Relaxed structures from a DFT study of gaseous HfCp2H2; name: bis(cyclopentadienyl)dihydridohafnium

They can include metastable forms and fragments. An ion may have rearranged or come apart. Learned potentials proposed many of the starting structures.

The neutral form of HfCp2H2 (10 C, 12 H and 1 Hf atoms, singlet), relaxed in ωB97X-D3(BJ):
23
pbc="F F F"
Hf 0.384 0.47 -0.114
C -1.876 1.14 -0.969
C -1.892 -0.261 -0.782
C -0.975 -0.838 -1.705
C -0.409 0.213 -2.474
C -0.952 1.434 -2.006
H -2.446 1.873 -0.399
H -2.502 -0.805 -0.061
H -0.766 -1.901 -1.824
H 0.329 0.102 -3.266
H -0.69 2.431 -2.359
C 0.369 -1.616 1.23
C 1.734 -1.316 1.015
C 2.029 -0.103 1.692
C 0.851 0.339 2.341
C -0.184 -0.585 2.043
H -0.164 -2.485 0.847
H 2.434 -1.894 0.412
H 2.99 0.409 1.687
H 0.751 1.241 2.942
H -1.212 -0.531 2.4
H 1.928 0.461 -1.153
H 0.268 2.222 0.501

The cation of HfCp2H2 (10 C, 12 H and 1 Hf atoms, charge +1, doublet), relaxed in ωB97X-D3(BJ):
23
pbc="F F F"
Hf -0.029 0.452 -0.035
C -1.223 0.138 -2.168
C -1.017 -1.144 -1.6
C 0.39 -1.38 -1.549
C 1.051 -0.241 -2.087
C 0.046 0.707 -2.461
H -2.193 0.607 -2.351
H -1.797 -1.84 -1.289
H 0.87 -2.295 -1.2
H 2.125 -0.134 -2.242
H 0.22 1.672 -2.939
C -0.752 -1.04 1.768
C 0.67 -0.984 1.81
C 1.053 0.343 2.14
C -0.14 1.12 2.286
C -1.252 0.254 2.064
H -1.352 -1.927 1.562
H 1.348 -1.823 1.647
H 2.073 0.695 2.301
H -0.191 2.167 2.589
H -2.306 0.531 2.13
H 1.519 1.802 -0.164
H 0.887 2.319 -0.21

The anion of HfCp2H2 (10 C, 12 H and 1 Hf atoms, charge -1, doublet), relaxed in ωB97X-D3(BJ):
23
pbc="F F F"
Hf 0.307 0.439 -0.09
C -1.36 1.43 -1.728
C -2.054 0.568 -0.83
C -1.582 -0.761 -1.065
C -0.59 -0.708 -2.093
C -0.469 0.654 -2.497
H -1.451 2.515 -1.764
H -2.822 0.869 -0.118
H -1.953 -1.665 -0.582
H -0.044 -1.552 -2.514
H 0.243 1.038 -3.226
C 1.233 0.44 2.273
C -0.042 -0.197 2.278
C 0.076 -1.394 1.505
C 1.417 -1.479 1.016
C 2.121 -0.34 1.505
H 1.463 1.403 2.727
H -0.932 0.155 2.799
H -0.704 -2.14 1.36
H 1.837 -2.278 0.406
H 3.152 -0.081 1.268
H 1.924 0.802 -1.047
H 0.23 2.282 0.416
